Relaxed structures from a DFT study of Cu at the Σ7 (321)[-111] symmetric tilt grain boundary in bcc Mo

They can include metastable forms and reference structures, such as a clean host or a free molecule. Learned potentials proposed many of the starting structures, and made any amorphous part.

A periodic cell (CuMo149), relaxed in r2SCAN with the first 20 atoms held:
150
Lattice="7.2764 6.8065 0 -6.3669 6.8065 0 0 0 25.7458" pbc="T T T"
Mo -0.894 1.156 0.536
Mo -4.533 7.961 0.536
Mo -1.804 7.962 0.536
Mo 0.925 7.962 0.536
Mo 3.654 7.962 0.536
Mo -1.869 3.673 0.943
Mo 0.859 3.672 0.943
Mo 3.588 3.673 0.943
Mo -0.05 10.479 0.943
Mo 2.678 10.479 0.943
Mo 0.036 1.312 23.963
Mo -3.602 8.119 23.963
Mo -0.873 8.119 23.963
Mo 1.855 8.119 23.963
Mo 4.584 8.119 23.963
Mo -2.767 5.698 24.999
Mo -0.039 5.698 24.999
Mo 2.69 5.698 24.999
Mo 5.419 5.698 24.999
Mo 1.78 12.504 24.999
Mo -5.47 5.993 2.047
Mo -2.74 5.994 2.046
Mo -0.011 5.993 2.046
Mo 2.717 5.994 2.047
Mo 5.445 5.993 2.046
Mo -0.015 1.678 2.902
Mo -3.652 8.484 2.902
Mo -0.924 8.485 2.901
Mo 1.805 8.484 2.902
Mo 4.534 8.485 2.902
Mo -3.641 4.064 3.642
Mo -0.912 4.064 3.641
Mo 1.816 4.064 3.641
Mo -1.823 10.87 3.643
Mo 0.907 10.87 3.642
Mo -4.569 6.496 4.544
Mo -1.839 6.496 4.544
Mo 0.889 6.495 4.546
Mo 3.618 6.495 4.545
Mo 6.345 6.496 4.546
Mo -1.838 2.128 5.381
Mo 0.891 2.129 5.38
Mo -2.747 8.935 5.38
Mo -0.018 8.935 5.38
Mo 2.71 8.935 5.381
Mo -2.737 4.545 6.2
Mo -0.007 4.545 6.202
Mo 2.722 4.545 6.205
Mo -0.917 11.352 6.201
Mo 1.81 11.351 6.201
Mo -0.011 0.178 7.059
Mo -3.649 6.986 7.057
Mo -0.919 6.985 7.059
Mo 1.81 6.984 7.059
Mo 4.537 6.985 7.061
Mo -0.92 2.605 7.926
Mo 1.809 2.604 7.925
Mo -1.827 9.41 7.926
Mo 0.901 9.408 7.928
Mo 3.628 9.408 7.927
Mo -4.552 5.016 8.714
Mo -1.822 5.017 8.714
Mo 0.909 5.015 8.723
Mo 3.634 5.014 8.72
Mo -0.008 11.822 8.72
Mo -5.456 7.48 9.573
Mo -2.724 7.476 9.572
Mo 0.009 7.471 9.576
Mo 2.738 7.468 9.582
Mo 5.46 7.474 9.578
Mo -2.723 3.055 10.532
Mo 0.002 3.057 10.528
Mo 2.733 3.061 10.53
Mo -0.903 9.861 10.532
Mo 1.823 9.861 10.531
Mo -3.668 5.459 11.109
Mo -0.939 5.456 11.115
Mo 1.804 5.455 11.14
Mo 0.874 12.262 11.116
Mo 4.529 5.456 11.151
Mo -0.888 1.081 12.134
Mo -4.515 7.909 12.114
Mo -1.786 7.905 12.11
Mo 0.957 7.899 12.124
Mo 3.681 7.91 12.131
Mo -2.753 5.711 13.429
Mo -0.003 5.71 13.428
Mo 1.801 12.511 13.425
Mo 2.761 5.688 13.492
Mo 5.463 5.684 13.457
Mo -2.701 9.989 13.746
Mo -1.765 3.187 13.793
Mo 0.96 3.165 13.773
Mo 0.06 9.955 13.772
Mo 2.786 9.987 13.772
Mo -4.527 7.667 14.911
Mo -1.797 7.662 14.922
Mo 0.941 7.657 14.921
Mo 3.66 7.663 14.916
Mo 6.372 7.657 14.932
Cu 4.449 5.138 15.818
Mo -3.629 5.151 15.773
Mo -0.9 5.151 15.771
Mo 1.791 5.156 15.799
Mo 0.927 11.956 15.751
Mo 0.01 2.766 16.503
Mo 2.769 2.814 16.482
Mo -0.886 9.569 16.48
Mo 1.821 9.575 16.494
Mo 4.545 9.578 16.506
Mo -5.429 7.147 17.398
Mo -2.706 7.139 17.405
Mo 0.019 7.141 17.413
Mo 2.778 7.108 17.393
Mo 5.492 7.143 17.407
Mo -1.8 4.686 18.239
Mo -0.02 11.505 18.185
Mo 2.742 11.495 18.237
Mo 0.925 4.684 18.254
Mo 3.641 4.677 18.279
Mo 0.928 9.069 19.047
Mo -0.905 2.261 19.06
Mo 1.825 2.264 19.057
Mo -1.808 9.078 19.056
Mo 3.645 9.075 19.056
Mo -3.626 6.625 19.914
Mo -0.899 6.633 19.918
Mo 1.829 6.632 19.92
Mo 4.561 6.624 19.919
Mo 0.923 13.429 19.917
Mo -2.717 4.191 20.785
Mo 0.013 4.194 20.789
Mo 2.74 4.19 20.797
Mo -0.893 10.998 20.788
Mo 1.82 11.003 20.767
Mo 0.912 1.778 21.564
Mo -2.725 8.589 21.567
Mo 0.006 8.589 21.569
Mo 2.732 8.588 21.569
Mo 5.461 8.584 21.566
Mo -4.547 6.11 22.43
Mo -1.819 6.114 22.432
Mo 0.91 6.112 22.43
Mo 3.639 6.112 22.429
Mo 6.368 6.112 22.429
Mo -0.919 3.732 23.402
Mo 1.811 3.731 23.405
Mo -1.826 10.537 23.399
Mo 0.902 10.539 23.403
Mo 3.629 10.538 23.395

A periodic cell (CuMo149), relaxed in r2SCAN with the first 20 atoms held:
150
Lattice="7.2764 6.8065 0 -6.3669 6.8065 0 0 0 25.7458" pbc="T T T"
Mo -0.894 1.156 0.536
Mo -4.533 7.961 0.536
Mo -1.804 7.962 0.536
Mo 0.925 7.962 0.536
Mo 3.654 7.962 0.536
Mo -1.869 3.673 0.943
Mo 0.859 3.672 0.943
Mo 3.588 3.673 0.943
Mo -0.05 10.479 0.943
Mo 2.678 10.479 0.943
Mo 0.036 1.312 23.963
Mo -3.602 8.119 23.963
Mo -0.873 8.119 23.963
Mo 1.855 8.119 23.963
Mo 4.584 8.119 23.963
Mo -2.767 5.698 24.999
Mo -0.039 5.698 24.999
Mo 2.69 5.698 24.999
Mo 5.419 5.698 24.999
Mo 1.78 12.504 24.999
Mo -5.476 6.002 2.045
Mo -2.747 6.003 2.044
Mo -0.018 6.002 2.045
Mo 2.712 6.002 2.044
Mo 5.439 6.002 2.046
Mo -0.022 1.693 2.897
Mo -3.66 8.499 2.897
Mo -0.932 8.499 2.897
Mo 1.797 8.498 2.897
Mo 4.526 8.499 2.898
Mo -3.65 4.079 3.636
Mo -0.923 4.08 3.638
Mo 1.806 4.079 3.638
Mo -1.832 10.886 3.637
Mo 0.897 10.886 3.638
Mo -4.58 6.516 4.539
Mo -1.852 6.516 4.54
Mo 0.877 6.516 4.538
Mo 3.605 6.516 4.538
Mo 6.335 6.516 4.538
Mo -1.85 2.152 5.375
Mo 0.88 2.153 5.374
Mo -2.761 8.958 5.375
Mo -0.031 8.958 5.374
Mo 2.698 8.959 5.375
Mo -2.75 4.571 6.194
Mo -0.023 4.571 6.194
Mo 2.706 4.571 6.192
Mo -0.93 11.38 6.191
Mo 1.799 11.378 6.192
Mo -0.936 7.015 7.05
Mo 4.522 7.016 7.049
Mo -0.024 0.212 7.052
Mo -3.662 7.016 7.054
Mo 1.79 7.017 7.051
Mo -0.937 2.636 7.921
Mo 1.793 2.639 7.926
Mo -1.846 9.444 7.918
Mo 0.88 9.446 7.919
Mo 3.61 9.444 7.921
Mo -4.566 5.046 8.7
Mo -1.841 5.047 8.703
Mo 0.886 5.048 8.702
Mo 3.614 5.051 8.693
Mo -0.017 11.857 8.696
Mo -5.471 7.52 9.567
Mo -2.739 7.519 9.57
Mo -0.022 7.52 9.568
Mo 2.707 7.523 9.561
Mo 5.438 7.519 9.565
Mo -2.738 3.081 10.54
Mo -0.018 3.083 10.533
Mo 2.727 3.09 10.533
Mo -0.915 9.902 10.52
Mo 1.814 9.888 10.533
Mo -3.692 5.501 11.094
Mo -0.968 5.506 11.097
Mo 1.761 5.499 11.093
Mo 4.491 5.516 11.071
Mo 0.863 12.313 11.087
Mo -0.895 1.095 12.128
Mo -4.529 7.929 12.122
Mo -1.819 7.938 12.13
Mo 0.913 7.925 12.123
Mo 3.644 7.894 12.137
Mo 2.695 5.643 13.402
Mo 5.415 5.554 13.397
Mo -2.756 5.672 13.406
Mo -0.03 5.681 13.413
Mo 1.788 12.468 13.405
Mo -1.768 3.131 13.813
Mo 0.862 3.182 13.799
Mo 0.075 9.907 13.841
Mo 2.753 9.956 13.816
Cu -2.747 9.913 13.868
Mo -1.794 7.617 14.929
Mo 0.94 7.607 14.926
Mo 3.649 7.601 14.903
Mo 6.37 7.593 14.896
Mo -4.504 7.674 14.878
Mo -3.624 5.12 15.757
Mo -0.899 5.113 15.768
Mo 1.837 5.108 15.774
Mo 4.551 5.105 15.765
Mo 0.933 11.931 15.762
Mo 0.007 2.726 16.502
Mo 2.743 2.726 16.538
Mo -0.9 9.539 16.514
Mo 1.835 9.535 16.514
Mo 4.559 9.533 16.503
Mo -5.431 7.103 17.394
Mo -2.7 7.1 17.405
Mo 0.032 7.096 17.413
Mo 2.76 7.098 17.409
Mo 5.487 7.099 17.402
Mo -1.797 4.658 18.241
Mo 0.933 4.661 18.243
Mo 0.026 11.467 18.242
Mo 2.755 11.467 18.241
Mo 3.665 4.66 18.256
Mo -0.895 2.241 19.059
Mo 1.832 2.24 19.063
Mo -1.8 9.046 19.068
Mo 0.924 9.047 19.06
Mo 3.656 9.045 19.062
Mo -3.621 6.606 19.914
Mo -0.892 6.602 19.924
Mo 1.836 6.604 19.924
Mo 4.568 6.604 19.919
Mo 0.928 13.412 19.918
Mo -2.711 4.175 20.788
Mo 0.017 4.172 20.791
Mo 2.747 4.175 20.789
Mo -0.887 10.981 20.792
Mo 1.838 10.982 20.787
Mo 0.918 1.763 21.572
Mo -2.722 8.571 21.571
Mo 0.01 8.571 21.573
Mo 2.739 8.571 21.572
Mo 5.466 8.57 21.57
Mo -4.545 6.102 22.434
Mo -1.817 6.102 22.433
Mo 0.914 6.102 22.437
Mo 3.642 6.102 22.435
Mo 6.371 6.102 22.435
Mo -0.916 3.726 23.402
Mo 1.814 3.726 23.405
Mo -1.825 10.533 23.404
Mo 0.905 10.533 23.406
Mo 3.633 10.533 23.405

A slab (CuMo149), relaxed in r2SCAN with the first 20 atoms held:
150
Lattice="7.2764 6.8065 0 -6.3669 6.8065 0 0 0 37.22" pbc="T T F"
Mo 0.014 1.483 17.141
Mo -3.624 8.29 17.141
Mo -0.895 8.29 17.141
Mo 1.833 8.29 17.141
Mo 4.562 8.29 17.141
Mo -2.746 5.765 18.059
Mo -0.018 5.765 18.059
Mo 2.711 5.765 18.059
Mo 5.44 5.765 18.059
Mo 1.801 12.571 18.059
Mo -0.871 1.008 19.441
Mo -4.51 7.814 19.441
Mo -1.781 7.814 19.441
Mo 0.948 7.814 19.441
Mo 3.676 7.814 19.441
Mo -1.858 3.556 19.504
Mo 0.871 3.555 19.504
Mo 3.599 3.556 19.504
Mo -0.039 10.362 19.504
Mo 2.69 10.362 19.504
Mo -2.72 5.765 6.503
Mo -0.084 5.78 6.519
Mo 5.519 5.765 6.504
Mo 1.817 12.566 6.512
Cu 2.68 5.753 6.552
Mo -1.841 3.379 7.249
Mo -0.034 10.186 7.245
Mo 2.691 10.188 7.246
Mo 0.92 3.417 7.264
Mo -2.719 10.139 7.259
Mo -4.543 7.75 7.947
Mo 6.386 7.756 7.948
Mo 0.946 7.707 7.97
Mo -1.815 7.764 7.959
Mo 3.675 7.784 7.969
Mo -3.597 5.325 8.829
Mo -0.886 5.323 8.827
Mo 4.549 5.334 8.78
Mo 0.947 12.131 8.829
Mo 1.824 5.317 8.885
Mo 0.035 2.882 9.65
Mo 2.779 2.895 9.649
Mo -2.691 2.889 9.653
Mo -0.859 9.704 9.653
Mo 1.86 9.699 9.658
Mo -5.42 7.269 10.504
Mo -2.698 7.277 10.501
Mo 0.026 7.279 10.502
Mo 2.763 7.265 10.496
Mo 5.488 7.265 10.497
Mo -1.807 4.828 11.376
Mo 0.924 4.826 11.358
Mo 3.659 4.827 11.368
Mo 0.005 11.637 11.36
Mo 2.741 11.634 11.371
Mo -0.9 2.403 12.195
Mo 1.829 2.403 12.199
Mo -1.81 9.206 12.204
Mo 0.92 9.207 12.201
Mo 3.647 9.2 12.195
Mo -3.631 6.777 13.043
Mo -0.9 6.771 13.035
Mo 1.827 6.776 13.033
Mo 4.555 6.777 13.038
Mo 0.918 13.583 13.038
Mo -2.716 4.346 13.894
Mo 0.013 4.343 13.904
Mo 2.739 4.345 13.889
Mo -0.894 11.153 13.893
Mo 1.832 11.151 13.891
Mo 0.918 1.924 14.705
Mo -2.718 8.732 14.704
Mo 0.011 8.73 14.705
Mo 2.739 8.732 14.705
Mo 5.466 8.73 14.706
Mo -4.548 6.284 15.543
Mo -1.82 6.284 15.546
Mo 0.911 6.284 15.544
Mo 3.638 6.283 15.542
Mo 6.368 6.283 15.541
Mo -0.893 3.863 16.469
Mo 1.837 3.862 16.479
Mo -1.804 10.67 16.473
Mo 0.924 10.67 16.473
Mo 3.652 10.669 16.473
Mo -2.743 5.809 20.866
Mo -0.014 5.808 20.866
Mo 2.714 5.809 20.866
Mo 5.443 5.809 20.866
Mo 1.805 12.615 20.866
Mo 0.011 1.528 21.752
Mo -3.627 8.335 21.752
Mo -0.898 8.335 21.752
Mo 1.831 8.334 21.752
Mo 4.559 8.335 21.752
Mo -3.62 3.904 22.439
Mo -0.892 3.904 22.44
Mo 1.837 3.904 22.439
Mo -1.801 10.71 22.439
Mo 0.927 10.71 22.439
Mo -4.553 6.329 23.366
Mo -1.825 6.329 23.366
Mo 0.904 6.329 23.366
Mo 3.633 6.329 23.367
Mo 6.362 6.329 23.367
Mo -1.821 1.968 24.19
Mo 0.908 1.968 24.19
Mo -2.731 8.774 24.19
Mo -0.002 8.774 24.19
Mo 2.727 8.774 24.19
Mo -2.724 4.383 25.006
Mo 0.005 4.383 25.006
Mo 2.734 4.383 25.006
Mo -0.905 11.189 25.005
Mo 1.824 11.189 25.006
Mo 0.003 0.008 25.86
Mo -3.635 6.815 25.859
Mo -0.906 6.815 25.86
Mo 1.823 6.815 25.86
Mo 4.551 6.815 25.86
Mo -0.884 2.451 26.722
Mo 1.845 2.451 26.722
Mo -1.794 9.257 26.722
Mo 0.935 9.257 26.722
Mo 3.664 9.257 26.722
Mo -4.512 4.876 27.568
Mo -1.784 4.876 27.568
Mo 0.945 4.876 27.568
Mo 3.674 4.876 27.568
Mo 0.035 11.682 27.568
Mo -5.428 7.311 28.403
Mo -2.699 7.311 28.403
Mo 0.03 7.311 28.402
Mo 2.758 7.311 28.403
Mo 5.487 7.311 28.403
Mo -2.722 2.931 29.271
Mo 0.007 2.931 29.271
Mo 2.735 2.931 29.271
Mo -0.903 9.737 29.271
Mo 1.826 9.737 29.271
Mo -3.682 5.356 29.975
Mo -0.953 5.356 29.975
Mo 1.775 5.356 29.975
Mo 4.504 5.356 29.975
Mo 0.866 12.162 29.975
Mo -4.562 7.754 30.719
Mo -1.834 7.754 30.719
Mo 0.895 7.754 30.719
Mo 3.624 7.754 30.719
Mo 6.353 7.754 30.719

A slab (CuMo150), relaxed in r2SCAN with the first 20 atoms held:
151
Lattice="7.2764 6.8065 0 -6.3669 6.8065 0 0 0 37.22" pbc="T T F"
Mo 0.014 1.483 17.141
Mo -3.624 8.29 17.141
Mo -0.895 8.29 17.141
Mo 1.833 8.29 17.141
Mo 4.562 8.29 17.141
Mo -2.746 5.765 18.059
Mo -0.018 5.765 18.059
Mo 2.711 5.765 18.059
Mo 5.44 5.765 18.059
Mo 1.801 12.571 18.059
Mo -0.871 1.008 19.441
Mo -4.51 7.814 19.441
Mo -1.781 7.814 19.441
Mo 0.948 7.814 19.441
Mo 3.676 7.814 19.441
Mo -1.858 3.556 19.504
Mo 0.871 3.555 19.504
Mo 3.599 3.556 19.504
Mo -0.039 10.362 19.504
Mo 2.69 10.362 19.504
Mo -2.734 5.774 6.503
Mo -0.005 5.774 6.503
Mo 2.723 5.774 6.503
Mo 5.452 5.775 6.503
Mo 1.814 12.581 6.503
Mo -1.852 3.375 7.245
Mo 0.876 3.375 7.245
Mo 3.605 3.375 7.245
Mo -0.033 10.182 7.245
Mo 2.695 10.182 7.245
Mo -4.537 7.757 7.955
Mo -1.808 7.758 7.955
Mo 0.921 7.757 7.955
Mo 3.649 7.758 7.955
Mo 6.378 7.758 7.955
Mo -3.6 5.329 8.82
Mo -0.872 5.329 8.82
Mo 1.857 5.329 8.82
Mo 4.586 5.329 8.82
Mo 0.948 12.135 8.82
Mo -2.687 2.898 9.653
Mo 0.042 2.898 9.653
Mo 2.77 2.898 9.653
Mo -0.868 9.704 9.653
Mo 1.861 9.704 9.653
Mo -5.423 7.271 10.501
Mo -2.695 7.271 10.501
Mo 0.034 7.271 10.501
Mo 2.763 7.271 10.501
Mo 5.491 7.271 10.501
Mo -1.807 4.832 11.369
Mo 0.922 4.832 11.369
Mo 3.651 4.832 11.369
Mo 0.013 11.638 11.369
Mo 2.741 11.638 11.369
Mo -0.898 2.402 12.2
Mo 1.831 2.402 12.2
Mo -1.808 9.209 12.2
Mo 0.921 9.209 12.2
Mo 3.65 9.209 12.2
Mo -3.63 6.78 13.039
Mo -0.901 6.78 13.039
Mo 1.827 6.78 13.039
Mo 4.556 6.78 13.039
Mo 0.918 13.586 13.039
Mo -2.714 4.347 13.891
Mo 0.015 4.348 13.892
Mo 2.744 4.348 13.892
Mo -0.895 11.154 13.892
Mo 1.834 11.154 13.891
Mo 0.92 1.928 14.705
Mo -2.718 8.734 14.705
Mo 0.011 8.734 14.705
Mo 2.739 8.734 14.705
Mo 5.468 8.734 14.705
Mo -4.545 6.285 15.542
Mo -1.817 6.285 15.543
Mo 0.912 6.285 15.543
Mo 3.64 6.285 15.543
Mo 6.369 6.285 15.542
Mo -0.895 3.864 16.474
Mo 1.834 3.864 16.474
Mo -1.804 10.671 16.473
Mo 0.924 10.671 16.473
Mo 3.653 10.671 16.473
Mo -2.749 5.81 20.866
Mo -0.02 5.811 20.867
Mo 2.709 5.81 20.867
Mo 5.438 5.809 20.866
Mo 1.798 12.616 20.866
Mo 0.005 1.53 21.751
Mo -3.632 8.337 21.752
Mo -0.903 8.337 21.751
Mo 1.825 8.337 21.752
Mo 4.554 8.337 21.751
Mo -3.628 3.907 22.438
Mo -0.898 3.906 22.439
Mo 1.83 3.905 22.441
Mo -1.808 10.712 22.44
Mo 0.92 10.713 22.439
Mo -4.56 6.332 23.365
Mo -1.83 6.331 23.367
Mo 0.898 6.332 23.366
Mo 3.624 6.329 23.364
Mo 6.354 6.331 23.365
Mo -1.829 1.971 24.191
Mo 0.902 1.971 24.189
Mo -2.736 8.777 24.189
Mo -0.01 8.775 24.193
Mo 2.718 8.776 24.19
Mo -2.732 4.388 25.004
Mo 0 4.384 25.007
Mo 2.727 4.385 25.009
Mo -0.912 11.191 25.008
Mo 1.816 11.191 25.006
Mo -0.002 0.012 25.858
Mo -3.643 6.822 25.857
Mo -0.915 6.817 25.86
Mo 1.813 6.816 25.864
Mo 4.544 6.813 25.861
Mo -0.902 2.447 26.701
Mo 1.845 2.453 26.721
Mo -1.807 9.262 26.732
Mo 0.92 9.261 26.725
Mo 3.648 9.259 26.72
Mo -4.522 4.882 27.563
Mo -1.796 4.885 27.556
Mo 0.938 4.878 27.574
Mo 3.662 4.877 27.575
Mo 0.028 11.691 27.57
Mo -5.432 7.314 28.406
Mo -2.699 7.306 28.407
Mo 0.021 7.311 28.415
Mo 2.754 7.324 28.392
Mo 5.47 7.304 28.393
Mo -0.044 2.917 29.208
Mo 2.746 2.93 29.318
Mo -0.912 9.746 29.276
Mo 1.805 9.74 29.27
Mo 4.528 9.741 29.251
Mo -3.679 5.337 29.972
Mo -0.947 5.343 30.01
Mo 1.786 5.395 30.001
Mo 4.511 5.378 29.982
Mo 0.859 12.181 29.979
Mo -0.899 1.011 30.739
Mo -4.55 7.729 30.748
Mo -1.85 7.737 30.732
Mo 0.889 7.753 30.726
Mo 3.633 7.77 30.708
Cu 0.951 3.346 31.421

A slab (CuMo149), relaxed in r2SCAN with the first 20 atoms held:
150
Lattice="7.2764 6.8065 0 -6.3669 6.8065 0 0 0 37.22" pbc="T T F"
Mo 0.014 1.483 17.141
Mo -3.624 8.29 17.141
Mo -0.895 8.29 17.141
Mo 1.833 8.29 17.141
Mo 4.562 8.29 17.141
Mo -2.746 5.765 18.059
Mo -0.018 5.765 18.059
Mo 2.711 5.765 18.059
Mo 5.44 5.765 18.059
Mo 1.801 12.571 18.059
Mo -0.871 1.008 19.441
Mo -4.51 7.814 19.441
Mo -1.781 7.814 19.441
Mo 0.948 7.814 19.441
Mo 3.676 7.814 19.441
Mo -1.858 3.556 19.504
Mo 0.871 3.555 19.504
Mo 3.599 3.556 19.504
Mo -0.039 10.362 19.504
Mo 2.69 10.362 19.504
Mo -2.734 5.774 6.503
Mo -0.006 5.774 6.503
Mo 2.723 5.775 6.503
Mo 5.452 5.775 6.503
Mo 1.814 12.581 6.503
Mo -1.852 3.375 7.245
Mo 0.876 3.375 7.245
Mo 3.605 3.375 7.245
Mo -0.033 10.182 7.245
Mo 2.695 10.182 7.245
Mo -4.536 7.757 7.955
Mo -1.808 7.757 7.955
Mo 0.921 7.758 7.955
Mo 3.649 7.757 7.955
Mo 6.378 7.758 7.955
Mo -3.6 5.329 8.82
Mo -0.872 5.329 8.82
Mo 1.857 5.329 8.82
Mo 4.586 5.329 8.82
Mo 0.948 12.135 8.82
Mo -2.687 2.898 9.653
Mo 0.042 2.897 9.653
Mo 2.77 2.898 9.653
Mo -0.868 9.704 9.653
Mo 1.861 9.704 9.653
Mo -5.423 7.271 10.501
Mo -2.695 7.271 10.501
Mo 0.034 7.271 10.501
Mo 2.763 7.271 10.501
Mo 5.491 7.271 10.501
Mo -1.807 4.832 11.369
Mo 0.922 4.832 11.369
Mo 3.651 4.832 11.369
Mo 0.013 11.638 11.369
Mo 2.741 11.638 11.369
Mo -0.898 2.402 12.2
Mo 1.831 2.402 12.2
Mo -1.808 9.209 12.2
Mo 0.921 9.209 12.2
Mo 3.65 9.209 12.2
Mo -3.63 6.78 13.039
Mo -0.901 6.78 13.039
Mo 1.827 6.78 13.039
Mo 4.556 6.78 13.039
Mo 0.918 13.586 13.039
Mo -2.714 4.348 13.892
Mo 0.015 4.348 13.891
Mo 2.744 4.347 13.891
Mo -0.894 11.154 13.891
Mo 1.834 11.154 13.892
Mo 0.92 1.928 14.705
Mo -2.718 8.734 14.705
Mo 0.011 8.734 14.705
Mo 2.74 8.734 14.705
Mo 5.468 8.734 14.705
Mo -4.545 6.285 15.543
Mo -1.817 6.285 15.542
Mo 0.912 6.285 15.542
Mo 3.641 6.285 15.542
Mo 6.369 6.285 15.542
Mo -0.895 3.864 16.473
Mo 1.833 3.865 16.474
Mo -1.804 10.67 16.473
Mo 0.924 10.671 16.473
Mo 3.653 10.671 16.473
Mo -2.749 5.81 20.866
Mo -0.025 5.811 20.867
Mo 2.708 5.81 20.863
Mo 5.436 5.81 20.865
Mo 1.8 12.617 20.865
Mo 0.007 1.529 21.753
Mo -3.633 8.335 21.753
Mo -0.903 8.338 21.751
Mo 1.826 8.337 21.752
Mo 4.556 8.337 21.751
Mo -3.627 3.907 22.442
Mo -0.899 3.906 22.437
Mo 1.827 3.905 22.428
Mo -1.811 10.713 22.441
Mo 0.923 10.714 22.439
Mo -4.557 6.331 23.367
Mo -1.832 6.333 23.367
Mo 0.9 6.331 23.368
Mo 3.625 6.332 23.367
Mo 6.357 6.331 23.366
Mo -1.829 1.97 24.193
Mo 0.9 1.976 24.194
Mo -2.736 8.783 24.192
Mo -0.007 8.782 24.186
Mo 2.723 8.78 24.188
Mo -2.725 4.386 25.007
Mo 0 4.391 25.007
Mo 2.73 4.389 25.009
Mo -0.904 11.193 24.998
Mo 1.812 11.196 25.017
Mo -0.004 0.013 25.856
Mo -3.641 6.819 25.861
Mo -0.913 6.825 25.86
Mo 1.811 6.829 25.857
Mo 4.541 6.819 25.854
Mo -0.891 2.46 26.724
Mo 1.828 2.453 26.722
Mo -1.795 9.267 26.724
Mo 0.934 9.257 26.719
Mo 3.66 9.266 26.724
Mo 3.658 4.867 27.502
Mo -4.517 4.887 27.562
Mo -1.792 4.884 27.574
Mo 0.937 4.885 27.573
Mo -0.001 11.698 27.59
Mo -5.426 7.326 28.4
Mo -2.7 7.321 28.403
Mo 0.026 7.321 28.393
Mo 2.781 7.282 28.416
Mo 5.493 7.327 28.387
Mo 2.741 2.972 29.241
Mo -2.75 2.945 29.292
Mo -0.007 2.938 29.282
Mo -0.898 9.736 29.266
Mo 1.816 9.743 29.265
Cu 4.491 5.361 29.927
Mo -3.705 5.375 29.992
Mo -0.945 5.361 29.978
Mo 1.739 5.375 29.967
Mo 0.91 12.159 29.958
Mo 6.308 7.716 30.68
Mo -4.569 7.777 30.699
Mo -1.818 7.755 30.704
Mo 0.903 7.794 30.711
Mo 3.571 7.809 30.709
